Relaxed structures from a DFT study of these cases:
- dimethylbis(methylcyclopentadienyl)hafnium adsorbed on a full inhibitor layer of (dimethylamino)trimethylsilane (bound by SiMe3(NMe2) + H* → SiC3H9* + C2H7N; 2.8 per nm²) on amorphous SiO2 with 4.1 OH per nm²
- the reaction O-H* + Hf(MeCp)2Me2 → O-Hf(MeCp)2Me* + CH4 (Hf(MeCp)2Me2 = dimethylbis(methylcyclopentadienyl)hafnium) at a full inhibitor layer of (dimethylamino)trimethylsilane (bound by SiMe3(NMe2) + H* → SiC3H9* + C2H7N; 2.8 per nm²) on amorphous SiO2 with 4.1 OH per nm²
- the reaction O-[C3H9Si]* + Hf(MeCp)2Me2 → O-Hf(MeCp)2Me* + [C3H9Si]Me (Hf(MeCp)2Me2 = dimethylbis(methylcyclopentadienyl)hafnium) at a full inhibitor layer of (dimethylamino)trimethylsilane (bound by SiMe3(NMe2) + H* → SiC3H9* + C2H7N; 2.8 per nm²) on amorphous SiO2 with 4.1 OH per nm²
- dimethylbis(methylcyclopentadienyl)hafnium adsorbed on a full inhibitor layer of (dimethylamino)trimethylsilane (bound by SiMe3(NMe2) + H* → SiC3H9* + C2H7N; 2.8 per nm²), less one molecule per cell, on amorphous SiO2 with 4.1 OH per nm²
- the reaction O-H* + Hf(MeCp)2Me2 → O-Hf(MeCp)2Me* + CH4 (Hf(MeCp)2Me2 = dimethylbis(methylcyclopentadienyl)hafnium) at a full inhibitor layer of (dimethylamino)trimethylsilane (bound by SiMe3(NMe2) + H* → SiC3H9* + C2H7N; 2.8 per nm²), less one molecule per cell, on amorphous SiO2 with 4.1 OH per nm²
- the reaction O-[C3H9Si]* + Hf(MeCp)2Me2 → O-Hf(MeCp)2Me* + [C3H9Si]Me (Hf(MeCp)2Me2 = dimethylbis(methylcyclopentadienyl)hafnium) at a full inhibitor layer of (dimethylamino)trimethylsilane (bound by SiMe3(NMe2) + H* → SiC3H9* + C2H7N; 2.8 per nm²), less one molecule per cell, on amorphous SiO2 with 4.1 OH per nm²

They can include metastable forms and reference structures, such as a clean host or a free molecule. Learned potentials proposed many of the starting structures, and made any amorphous part.

A slab (C23H56HfO60Si32), relaxed in r2SCAN+rVV10 with the first 34 atoms held:
172
Lattice="12.0481 0 0 -0.1842 12.0409 0 0 0 30" pbc="T T F"
H 6.495 8.504 6
H 1.397 2.37 6.221
H 5.891 4.253 6.189
H 11.44 11.547 6.236
O 0.269 11.591 6.618
O 0.771 2.226 6.933
O 8.161 3.645 7.092
H 10.633 4.226 7.212
Si 6.606 3.958 7.436
Si 6.571 8.685 7.449
Si 0.771 0.764 7.654
O 7.192 10.182 7.744
H 2.94 4.14 7.884
Si 9.444 3.98 8.027
O 5.941 2.668 8.148
O 7.549 7.546 8.092
O 5.076 8.57 8.086
O 2.237 0.405 8.21
O 6.488 5.182 8.481
O 9.145 0.083 8.704
O 11.695 0.874 8.784
O 9.067 5.368 8.81
O 3.884 10.753 8.875
O 9.703 2.679 8.951
Si 7.654 6.183 8.968
Si 7.948 10.878 9.001
Si 3.326 0.06 9.346
Si 10.2 1.178 9.301
Si 4.285 9.267 9.312
O 8.806 9.659 9.647
O 2.968 8.441 9.835
O 6.863 11.426 10.101
O 5.329 9.28 10.562
O 2.308 11.819 10.685
Si 3.016 4.3 9.327
O 3.051 5.897 9.442
O 4.472 1.16 9.661
Si 5.358 2.514 9.657
O 4.374 3.738 9.992
O 1.798 3.617 10.152
O 7.289 6.454 10.515
Si 2.869 7.015 10.561
O 6.544 2.639 10.758
O 10.337 1.1 10.908
O 1.421 6.767 11.245
Si 9.211 9.477 11.211
O 10.692 10.013 11.494
O 11.734 3.276 11.551
O 4.144 7.034 11.579
Si 1.302 3.322 11.669
O 9.008 7.959 11.704
Si 7.113 11.474 11.722
O 9.038 3.184 11.761
Si 10.45 2.372 11.919
Si 7.67 7.077 11.943
Si 4.974 8.403 11.917
Si 7.595 2.46 11.972
Si 2 0.292 12.133
O 7.9 0.878 12.065
O 8.201 10.365 12.091
O 1.963 1.926 12.206
O 0.321 11.816 12.379
O 6.411 7.963 12.531
O 1.71 4.578 12.645
Si 1.186 6.127 12.72
Si 11.378 10.632 12.823
O 5.92 11.218 12.793
O 3.989 9.253 12.872
O 7.979 5.947 13.044
O 11.719 6.155 13.292
O 2.757 11.628 13.255
O 10.703 1.872 13.424
O 7.049 2.865 13.444
O 0.164 9.376 13.416
O 1.948 7.215 13.674
O 10.298 11.311 13.84
Si 3.358 10.285 13.951
Si 1.133 8.472 14.349
Si 5.933 11.318 14.441
Si 10.205 0.756 14.485
Si 8.347 6.149 14.619
O 9.71 7.03 14.707
O 6.08 0.843 14.833
O 8.657 1.141 14.799
Si 7.252 1.946 14.784
Si 11.238 6.532 14.821
H 6.635 7.543 14.841
O 2.26 9.506 14.863
H 4.187 3.517 14.951
H 5.112 5.025 15.011
O 4.526 10.717 14.961
H 1.879 1.69 15.171
O 7.132 10.529 15.152
O 8.74 4.777 15.37
O 7.117 6.895 15.365
O 0.141 7.734 15.406
H 0.97 3.145 15.615
C 4.593 4.281 15.62
H 8.07 4.141 15.707
H 10.571 4.739 15.837
O 11.395 5.256 15.805
O 11.003 0.853 15.856
C 1.433 2.235 16.008
O 7.069 2.91 16.069
H 3.749 4.777 16.108
H 10.022 10.17 16.234
H 9.306 8.563 16.373
H 1.176 11.063 16.608
H 2.249 2.541 16.667
C 9.294 9.57 16.785
Si 7.608 10.325 16.755
Si 0.188 1.186 16.904
Si 5.725 3.547 16.897
H 3.569 8.277 17.111
H 6.193 8.304 17.137
H 4.57 1.362 17.195
H 1.221 5.877 17.218
H 8.672 0.558 17.309
C 0.735 11.605 17.449
H 6.921 0.482 17.541
H 6.877 5.653 17.521
H 1.875 8.594 17.46
C 6.34 9.272 17.616
C 7.667 11.963 17.643
H 5.379 9.788 17.658
C 4.88 2.186 17.842
H 9.626 9.506 17.825
H 11.802 8.053 17.943
C 2.816 8.271 17.904
H -0.025 10.962 17.901
H 11.15 3.088 18.068
C 6.441 4.805 18.052
C 1.904 5.842 18.053
H 10.869 5.562 18.226
H 1.527 11.759 18.188
C 11.464 2.078 18.346
H 3.987 2.604 18.315
C 2.703 6.915 18.519
H 5.513 1.788 18.638
H 3.114 9.017 18.643
H 6.66 9.083 18.645
H 10.58 1.536 18.694
H 7.214 4.356 18.682
H 5.654 5.192 18.705
H 7.808 11.764 18.71
H 1.609 3.777 18.825
C 2.11 4.73 18.902
C 11.419 7.626 18.857
C 10.92 6.304 19.008
H 0.1 2.162 19.194
C 3.416 6.445 19.653
C 3.055 5.101 19.888
C 11.305 8.272 20.107
H 4.107 7.032 20.238
H 10.056 4.034 20.35
C 10.481 6.137 20.343
Hf 0.985 6.465 20.315
H 11.628 9.276 20.338
H 3.411 4.475 20.691
H 8.699 5.067 20.803
C 9.782 4.94 20.893
C 10.747 7.35 21.022
H 2.224 8.947 21.076
H 0.423 3.948 21.568
C 1.859 8.068 21.621
H 10.01 4.784 21.947
C 0.776 4.922 21.926
H 10.573 7.528 22.074
H 2.715 7.664 22.174
H 1.743 4.748 22.409
H 1.133 8.429 22.356
H 0.078 5.249 22.704

A slab (C23H56HfO60Si32), relaxed in r2SCAN+rVV10 with the first 34 atoms held:
172
Lattice="12.0481 0 0 -0.1842 12.0409 0 0 0 30" pbc="T T F"
H 6.495 8.504 6
H 1.397 2.37 6.221
H 5.891 4.253 6.189
H 11.44 11.547 6.236
O 0.269 11.591 6.618
O 0.771 2.226 6.933
O 8.161 3.645 7.092
H 10.633 4.226 7.212
Si 6.606 3.958 7.436
Si 6.571 8.685 7.449
Si 0.771 0.764 7.654
O 7.192 10.182 7.744
H 2.94 4.14 7.884
Si 9.444 3.98 8.027
O 5.941 2.668 8.148
O 7.549 7.546 8.092
O 5.076 8.57 8.086
O 2.237 0.405 8.21
O 6.488 5.182 8.481
O 9.145 0.083 8.704
O 11.695 0.874 8.784
O 9.067 5.368 8.81
O 3.884 10.753 8.875
O 9.703 2.679 8.951
Si 7.654 6.183 8.968
Si 7.948 10.878 9.001
Si 3.326 0.06 9.346
Si 10.2 1.178 9.301
Si 4.285 9.267 9.312
O 8.806 9.659 9.647
O 2.968 8.441 9.835
O 6.863 11.426 10.101
O 5.329 9.28 10.562
O 2.308 11.819 10.685
Si 3.018 4.3 9.327
O 3.06 5.897 9.442
O 4.474 1.158 9.661
Si 5.36 2.512 9.659
O 4.376 3.735 9.993
O 1.799 3.621 10.152
O 7.282 6.454 10.513
Si 2.872 7.015 10.559
O 6.544 2.634 10.766
O 10.336 1.096 10.907
O 1.424 6.765 11.24
Si 9.21 9.472 11.21
O 10.695 9.999 11.49
O 11.737 3.269 11.555
O 4.143 7.037 11.581
Si 1.304 3.321 11.669
O 9.004 7.954 11.701
Si 7.113 11.47 11.722
O 9.043 3.179 11.758
Si 10.452 2.365 11.921
Si 7.662 7.079 11.94
Si 4.97 8.408 11.921
Si 7.601 2.455 11.975
Si 1.991 0.292 12.13
O 7.903 0.872 12.071
O 8.202 10.361 12.09
O 1.968 1.926 12.205
O 0.305 11.828 12.358
O 6.409 7.969 12.531
O 1.709 4.579 12.645
Si 1.188 6.128 12.715
Si 11.384 10.629 12.811
O 5.919 11.214 12.792
O 3.985 9.256 12.879
O 7.967 5.947 13.042
O 11.717 6.161 13.277
O 2.729 11.615 13.259
O 10.7 1.861 13.425
O 0.202 9.388 13.392
O 7.074 2.857 13.455
O 1.95 7.213 13.673
O 10.3 11.292 13.832
Si 3.347 10.284 13.96
Si 1.14 8.474 14.344
Si 5.928 11.314 14.439
Si 10.224 0.734 14.487
Si 8.344 6.162 14.611
O 9.704 7.048 14.685
O 6.099 0.837 14.834
O 8.68 1.121 14.825
Si 7.278 1.932 14.792
Si 11.232 6.548 14.801
H 4.259 3.622 14.912
H 6.655 7.583 14.864
O 2.268 9.492 14.89
H 5.237 5.097 14.983
O 4.511 10.74 14.96
H 1.905 1.79 15.171
H 0.861 3.222 15.242
O 7.106 10.499 15.158
O 8.742 4.793 15.367
O 7.123 6.91 15.369
O 0.131 7.748 15.389
C 4.686 4.371 15.585
H 8.082 4.141 15.691
O 11.067 0.803 15.835
C 1.351 2.452 15.843
H 10.544 4.772 15.828
O 11.375 5.278 15.793
O 7.099 2.899 16.076
H 3.856 4.898 16.066
H 9.263 8.578 16.382
H 9.949 10.203 16.414
H 2.08 2.954 16.484
Si 7.51 10.284 16.781
Si 0.127 1.489 16.857
Si 5.765 3.586 16.876
C 9.201 9.549 16.87
H 1.326 11.492 17.05
H 4.502 1.461 17.128
H 6.151 8.215 17.149
H 2.437 7.45 17.248
H 8.511 0.534 17.34
H 1.029 5.168 17.411
H 10.585 3.276 17.525
H 7.105 5.568 17.528
H 5.221 9.682 17.504
H 6.761 0.417 17.569
C 6.207 9.215 17.58
H 11.153 6.709 17.719
C 7.52 11.921 17.674
C 0.963 0.088 17.75
C 4.825 2.268 17.79
H 0.568 8.96 17.874
H 9.483 9.413 17.919
C 11.219 2.558 18.05
C 6.534 4.798 18.05
C 2.566 6.677 17.99
C 1.824 5.47 18.076
H 3.931 2.729 18.22
H 0.046 11.505 18.269
H 1.678 0.457 18.49
H 5.402 1.838 18.611
H 5.757 5.303 18.626
C 11.288 7.32 18.597
H 6.441 9.104 18.644
H 10.569 1.942 18.677
H 11.878 3.127 18.711
H 7.2 4.286 18.749
C 0.018 8.505 18.683
H 7.668 11.726 18.741
C 3.507 6.684 19.045
C 2.32 4.745 19.187
H 4.213 7.473 19.262
H 1.955 3.791 19.54
H 9.882 5.114 19.562
C 3.363 5.49 19.792
H 8.69 6.355 19.944
C 10.692 7.08 19.857
C -0.086 8.992 20.004
Hf 1.184 6.822 20.053
C 9.704 6.006 20.166
H 0.413 9.861 20.403
H 4.797 4.199 20.717
C 11.134 8.105 20.73
C 4.186 5.072 20.965
H 11.92 4.479 21.077
H 2.821 8.956 21.057
H 9.735 5.718 21.217
H 4.86 5.872 21.274
C 0.497 5.264 21.516
C 2.344 8.076 21.506
H 3.569 4.801 21.824
H 10.892 8.18 21.78
H 1.352 4.759 21.98
H 3.14 7.49 21.977
H -0.088 5.721 22.322
H 1.688 8.444 22.302

A slab (C9H36O60Si32), relaxed in r2SCAN+rVV10 with the first 34 atoms held:
137
Lattice="12.0481 0 0 -0.1842 12.0409 0 0 0 27.5" pbc="T T F"
H 6.495 8.504 6
H 1.397 2.37 6.221
H 5.891 4.253 6.189
H 11.44 11.547 6.235
O 0.269 11.591 6.618
O 0.771 2.226 6.933
O 8.161 3.645 7.092
H 10.633 4.226 7.212
Si 6.606 3.958 7.436
Si 6.571 8.685 7.449
Si 0.771 0.764 7.654
O 7.192 10.182 7.743
H 2.94 4.14 7.884
Si 9.444 3.98 8.027
O 5.941 2.668 8.148
O 7.549 7.546 8.092
O 5.076 8.57 8.086
O 2.237 0.405 8.21
O 6.488 5.182 8.481
O 9.145 0.083 8.704
O 11.695 0.874 8.784
O 9.067 5.368 8.81
O 3.884 10.753 8.875
O 9.703 2.679 8.951
Si 7.654 6.183 8.968
Si 7.948 10.878 9
Si 3.326 0.06 9.347
Si 10.2 1.178 9.301
Si 4.285 9.267 9.312
O 8.806 9.659 9.647
O 2.968 8.441 9.835
O 6.863 11.426 10.101
O 5.329 9.28 10.562
O 2.308 11.819 10.685
Si 3.014 4.302 9.329
O 3.034 5.897 9.461
O 4.471 1.161 9.661
Si 5.357 2.515 9.657
O 4.376 3.742 9.991
O 1.799 3.612 10.152
O 7.289 6.451 10.516
Si 2.857 7.022 10.575
O 6.543 2.633 10.763
O 10.341 1.097 10.906
Si 9.217 9.474 11.207
O 1.414 6.782 11.275
O 10.703 10.002 11.48
O 11.742 3.276 11.564
O 4.138 7.041 11.588
O 9.047 3.183 11.742
Si 1.31 3.328 11.674
O 9.01 7.958 11.702
Si 7.12 11.471 11.719
Si 10.456 2.37 11.917
Si 7.672 7.077 11.943
Si 4.972 8.409 11.921
Si 7.608 2.459 11.965
Si 1.996 0.297 12.13
O 7.905 0.876 12.075
O 8.21 10.364 12.087
O 1.974 1.932 12.209
O 0.31 11.835 12.367
O 6.412 7.964 12.53
O 1.722 4.586 12.645
Si 1.19 6.132 12.752
Si 11.386 10.631 12.805
O 5.923 11.208 12.781
O 3.993 9.26 12.882
O 7.986 5.952 13.049
O 2.746 11.63 13.254
O 10.691 1.865 13.423
O 7.091 2.873 13.445
O 11.736 6.13 13.36
O 0.202 9.394 13.391
O 1.952 7.225 13.701
O 10.283 11.292 13.81
Si 3.356 10.295 13.957
Si 1.141 8.495 14.362
Si 5.937 11.321 14.426
Si 10.22 0.73 14.477
H 4.267 3.532 14.628
Si 8.355 6.167 14.622
H 5.246 5.001 14.736
O 9.713 7.05 14.714
O 6.105 0.848 14.801
O 8.687 1.144 14.847
Si 7.281 1.946 14.78
H 6.632 7.553 14.818
Si 11.245 6.565 14.875
O 2.271 9.521 14.887
H 0.649 3.229 15.033
O 4.524 10.748 14.957
O 7.126 10.526 15.149
H 1.887 1.967 15.163
C 4.641 4.298 15.313
O 8.731 4.802 15.395
O 7.117 6.917 15.355
O 0.129 7.795 15.414
C 1.21 2.609 15.734
H 8.053 4.168 15.712
H 3.775 4.846 15.695
O 11.088 0.763 15.813
O 11.395 5.351 15.927
H 10.584 4.825 15.998
O 7.042 2.912 16.06
H 1.82 3.285 16.338
H 9.295 8.648 16.308
H 9.971 10.272 16.441
Si 5.612 3.553 16.714
Si 0.074 1.597 16.803
Si 7.525 10.312 16.772
H 4.399 1.389 16.859
C 9.225 9.588 16.853
H 6.185 8.238 17.111
H 1.441 11.736 17.093
H 8.508 0.565 17.36
H 10.271 3.14 17.375
H 6.754 0.439 17.547
C 4.638 2.204 17.545
H 6.732 5.625 17.476
H 5.24 9.69 17.476
C 6.228 9.231 17.558
C 7.513 11.946 17.671
C 1.025 0.319 17.761
H 3.693 2.623 17.904
C 11.067 2.639 17.932
H 9.492 9.397 17.897
C 6.183 4.811 17.95
H 0.166 11.702 18.314
H 5.162 1.791 18.409
H 11.648 3.409 18.443
H 1.706 0.782 18.48
H 5.327 5.251 18.468
H 6.45 9.107 18.621
H 10.584 2.018 18.69
H 6.827 4.349 18.702
H 7.634 11.749 18.741

A slab (C23H56HfO60Si32), relaxed in r2SCAN+rVV10 with the first 34 atoms held:
172
Lattice="12.0481 0 0 -0.1842 12.0409 0 0 0 30" pbc="T T F"
H 6.495 8.504 6
H 1.397 2.37 6.221
H 5.891 4.253 6.189
H 11.44 11.547 6.236
O 0.269 11.591 6.618
O 0.771 2.226 6.933
O 8.161 3.645 7.092
H 10.633 4.226 7.212
Si 6.606 3.958 7.436
Si 6.571 8.685 7.449
Si 0.771 0.764 7.654
O 7.192 10.182 7.744
H 2.94 4.14 7.884
Si 9.444 3.98 8.027
O 5.941 2.668 8.148
O 7.549 7.546 8.092
O 5.076 8.57 8.086
O 2.237 0.405 8.21
O 6.488 5.182 8.481
O 9.145 0.083 8.704
O 11.695 0.874 8.784
O 9.067 5.368 8.81
O 3.884 10.753 8.875
O 9.703 2.679 8.951
Si 7.654 6.183 8.968
Si 7.948 10.878 9.001
Si 3.326 0.06 9.346
Si 10.2 1.178 9.301
Si 4.285 9.267 9.312
O 8.806 9.659 9.647
O 2.968 8.441 9.835
O 6.863 11.426 10.101
O 5.329 9.28 10.562
O 2.308 11.819 10.685
Si 2.992 4.325 9.338
O 2.954 5.914 9.527
O 4.465 1.172 9.664
Si 5.349 2.529 9.659
O 4.367 3.762 9.978
O 1.781 3.628 10.161
O 7.351 6.454 10.535
Si 2.809 7.049 10.644
O 6.534 2.655 10.772
O 10.363 1.112 10.902
Si 9.25 9.506 11.193
O 1.4 6.796 11.438
O 10.738 10.068 11.368
O 11.77 3.298 11.631
O 4.123 7.064 11.62
O 9.07 3.201 11.698
Si 1.341 3.365 11.7
O 9.066 7.998 11.713
Si 7.143 11.484 11.706
Si 10.472 2.383 11.914
Si 7.634 2.478 11.945
Si 4.997 8.412 11.928
Si 7.742 7.093 11.963
Si 2.033 0.359 12.115
O 7.922 0.891 12.052
O 8.245 10.392 12.081
O 2.05 1.984 12.203
O 0.324 11.96 12.34
O 6.44 7.94 12.527
O 1.791 4.594 12.689
Si 11.461 10.679 12.678
O 5.938 11.207 12.748
Si 1.256 6.122 12.946
O 4.035 9.295 12.886
O 8.148 6.009 13.079
O 0.414 9.473 13.092
O 2.809 11.711 13.221
O 10.655 1.838 13.409
O 7.18 2.882 13.446
O 10.328 11.227 13.72
O 2.023 7.303 13.79
O 11.955 5.961 13.86
Si 3.404 10.375 13.92
Si 1.195 8.647 14.243
H 4.437 3.424 14.316
Si 10.244 0.647 14.42
Si 5.965 11.335 14.386
H 5.445 4.865 14.472
O 6.15 0.86 14.731
Si 8.519 6.063 14.673
Si 7.35 1.929 14.763
H 6.653 7.249 14.846
O 2.287 9.662 14.846
O 8.725 1.066 14.863
H 0.243 3.338 14.904
O 4.551 10.805 14.949
C 4.757 4.207 15.008
O 9.842 6.954 14.953
H 1.611 2.228 15.074
O 7.131 10.508 15.106
O 8.886 4.626 15.29
H 3.876 4.793 15.278
Si 11.414 6.719 15.253
O 0.056 8.202 15.267
O 7.235 6.739 15.418
C 0.882 2.827 15.629
O 11.186 0.611 15.71
H 8.192 4.087 15.711
O 7.06 2.855 16.063
H 1.433 3.603 16.165
H 2.667 6.955 16.391
H 9.296 8.741 16.369
H 4.298 1.315 16.54
Si 5.547 3.477 16.527
H 9.808 10.428 16.53
Si 11.881 1.729 16.715
O 11.774 6.128 16.706
Si 7.384 10.263 16.744
H 6.106 8.114 16.925
C 9.121 9.669 16.913
H 2.746 5.314 17.035
H 9.522 2.292 17.109
C 4.446 2.148 17.229
H 2.22 9.244 17.154
H 11.599 9.292 17.159
H 10.52 3.722 17.308
C 2.682 6.37 17.317
H 5.103 9.527 17.289
H 1.621 0.175 17.391
H 8.128 0.556 17.437
H 3.464 2.594 17.42
C 6.098 9.091 17.405
H 6.387 0.267 17.53
C 10.467 2.653 17.518
H 6.375 5.615 17.453
C 7.183 11.857 17.69
H 3.609 6.623 17.835
C 0.848 0.74 17.919
C 5.946 4.701 17.861
H 8.956 5.6 17.906
H 8.04 7.113 18.015
C 0.177 9.083 18.005
C 1.584 9.056 18.004
H 9.358 9.507 17.966
H 4.815 1.758 18.18
H 0.819 3.635 18.172
H 0.217 0.016 18.443
H 5.045 4.969 18.416
Hf 0.748 6.688 18.399
C 8.754 6.471 18.526
H 6.27 8.938 18.474
H 10.44 2.502 18.598
H 6.66 4.264 18.563
H 1.339 1.362 18.67
H 9.681 7.019 18.68
H 7.273 11.642 18.759
C 0.773 4.288 19.023
H 4.092 8.154 19.157
H 10.637 4.612 19.321
C 2.031 8.76 19.322
C 11.782 8.764 19.315
H 2.923 4.647 19.467
H 8.341 6.155 19.484
C 11.653 4.821 19.611
C 1.886 4.842 19.69
H 10.759 8.727 19.657
C 3.439 8.726 19.814
H 3.849 9.739 19.866
C 0.885 8.603 20.12
C -0.016 5.69 20.66
C 1.4 5.703 20.697
H 3.493 8.295 20.815
H 10.175 6.66 21.148
H 0.897 8.385 21.175
H 2.008 6.272 21.385
C 11.093 6.324 21.633
H 11.54 7.174 22.148
H 10.807 5.597 22.399

A slab (C22H52HfO60Si32), relaxed in r2SCAN+rVV10 with the first 34 atoms held:
167
Lattice="12.0481 0 0 -0.1842 12.0409 0 0 0 30" pbc="T T F"
H 6.495 8.504 6
H 1.397 2.37 6.221
H 5.891 4.253 6.189
H 11.44 11.547 6.235
O 0.269 11.591 6.618
O 0.771 2.226 6.933
O 8.161 3.645 7.092
H 10.633 4.226 7.212
Si 6.606 3.958 7.436
Si 6.571 8.685 7.449
Si 0.771 0.764 7.654
O 7.192 10.182 7.744
H 2.94 4.14 7.884
Si 9.444 3.98 8.027
O 5.941 2.668 8.148
O 7.549 7.546 8.092
O 5.076 8.57 8.086
O 2.237 0.405 8.21
O 6.488 5.182 8.481
O 9.145 0.083 8.704
O 11.695 0.874 8.784
O 9.067 5.368 8.81
O 3.884 10.753 8.875
O 9.703 2.679 8.951
Si 7.654 6.183 8.968
Si 7.948 10.878 9.001
Si 3.326 0.06 9.346
Si 10.2 1.178 9.301
Si 4.285 9.267 9.312
O 8.806 9.659 9.647
O 2.968 8.441 9.835
O 6.863 11.426 10.101
O 5.329 9.28 10.562
O 2.308 11.819 10.685
Si 2.997 4.313 9.333
O 2.971 5.905 9.502
O 4.468 1.169 9.665
Si 5.354 2.526 9.66
O 4.369 3.756 9.981
O 1.786 3.612 10.152
O 7.318 6.466 10.52
Si 2.822 7.038 10.617
O 6.54 2.656 10.769
O 10.345 1.107 10.906
Si 9.229 9.495 11.202
O 1.399 6.793 11.376
O 10.713 10.057 11.408
O 11.763 3.27 11.608
O 4.127 7.049 11.602
Si 1.332 3.341 11.686
O 9.038 7.983 11.718
Si 7.129 11.482 11.712
O 9.061 3.187 11.752
Si 10.467 2.366 11.933
Si 4.986 8.405 11.92
Si 7.614 2.472 11.966
Si 7.705 7.087 11.951
Si 2.024 0.339 12.12
O 7.909 0.887 12.056
O 8.226 10.384 12.09
O 2.045 1.968 12.211
O 0.308 11.955 12.323
O 6.424 7.949 12.53
O 1.766 4.582 12.666
Si 11.45 10.683 12.702
O 5.929 11.217 12.768
Si 1.211 6.109 12.862
O 4.016 9.278 12.872
O 8.05 5.954 13.035
O 0.416 9.484 13.109
O 2.768 11.662 13.238
O 10.693 1.833 13.431
O 7.106 2.865 13.455
O 11.827 6.002 13.63
O 1.968 7.241 13.773
O 10.357 11.25 13.779
Si 3.383 10.327 13.932
Si 1.166 8.599 14.237
Si 5.949 11.323 14.41
Si 10.232 0.678 14.463
Si 8.448 6.014 14.614
H 4.271 3.371 14.672
O 6.12 0.844 14.796
O 8.69 1.074 14.818
Si 7.31 1.927 14.78
H 5.178 4.883 14.796
O 9.737 6.975 14.806
H 1.077 2.523 14.876
H 6.611 7.226 14.937
O 2.296 9.561 14.853
O 4.538 10.764 14.95
Si 11.307 6.683 15.056
O 7.127 10.5 15.121
O 8.885 4.598 15.235
O -0.011 8.141 15.221
C 4.609 4.145 15.366
O 7.174 6.623 15.434
H 8.212 4.064 15.697
H 2.238 0.009 15.762
O 11.045 0.685 15.832
H 3.717 4.641 15.761
C 0.895 2.752 15.931
H 0.18 3.577 15.974
H 9.827 9.937 16.047
O 7.079 2.86 16.088
H 1.838 3.098 16.355
O 11.64 5.909 16.412
Si 0.294 1.184 16.729
H 9.184 8.424 16.674
Si 7.489 10.251 16.736
C 1.481 11.977 16.687
Si 5.62 3.421 16.75
C 9.182 9.504 16.816
H 1.124 10.952 16.793
H 4.494 1.203 16.867
H 2.052 7.931 17.015
H 6.158 8.168 17.057
H 8.559 0.445 17.366
H 11.69 9.069 17.35
H 5.181 9.616 17.358
H 2.358 0.125 17.511
H 6.801 0.405 17.54
C 6.17 9.169 17.489
C 4.683 2.03 17.554
H 10.029 3.801 17.577
H 6.389 5.618 17.619
H 8.756 6.149 17.557
C 7.53 11.865 17.666
H 9.626 9.733 17.787
H 3.714 2.423 17.88
C 1.485 7.969 17.933
C 6.08 4.664 18.048
C 0.222 8.581 18.114
H 2.217 4.813 18.162
H 5.19 1.642 18.44
H 0.943 3.616 18.406
C 9.977 4.489 18.406
C 9.331 5.748 18.379
Hf 11.805 6.159 18.403
C 11.685 1.228 18.472
H 3.755 6.565 18.536
H 10.779 1.826 18.574
H 6.346 9.06 18.563
H 11.431 0.198 18.743
H 6.892 4.288 18.675
C 1.317 4.583 18.742
H 5.217 4.84 18.694
H 7.635 11.65 18.734
H 0.378 1.581 19.193
C 1.913 7.443 19.171
H 8.782 8.395 19.351
C 3.268 6.895 19.453
C 11.901 8.413 19.465
C 9.526 6.386 19.625
C 10.605 4.357 19.665
H 1.622 4.469 19.788
H 3.895 7.678 19.888
H 10.999 8.783 19.923
H 11.196 3.522 19.999
C 8.812 7.607 20.104
C 0.881 7.684 20.111
H 3.247 6.059 20.153
H 7.775 7.346 20.338
C 10.349 5.535 20.405
H 9.259 8.008 21.015
H 0.9 7.394 21.152
H 10.687 5.74 21.411
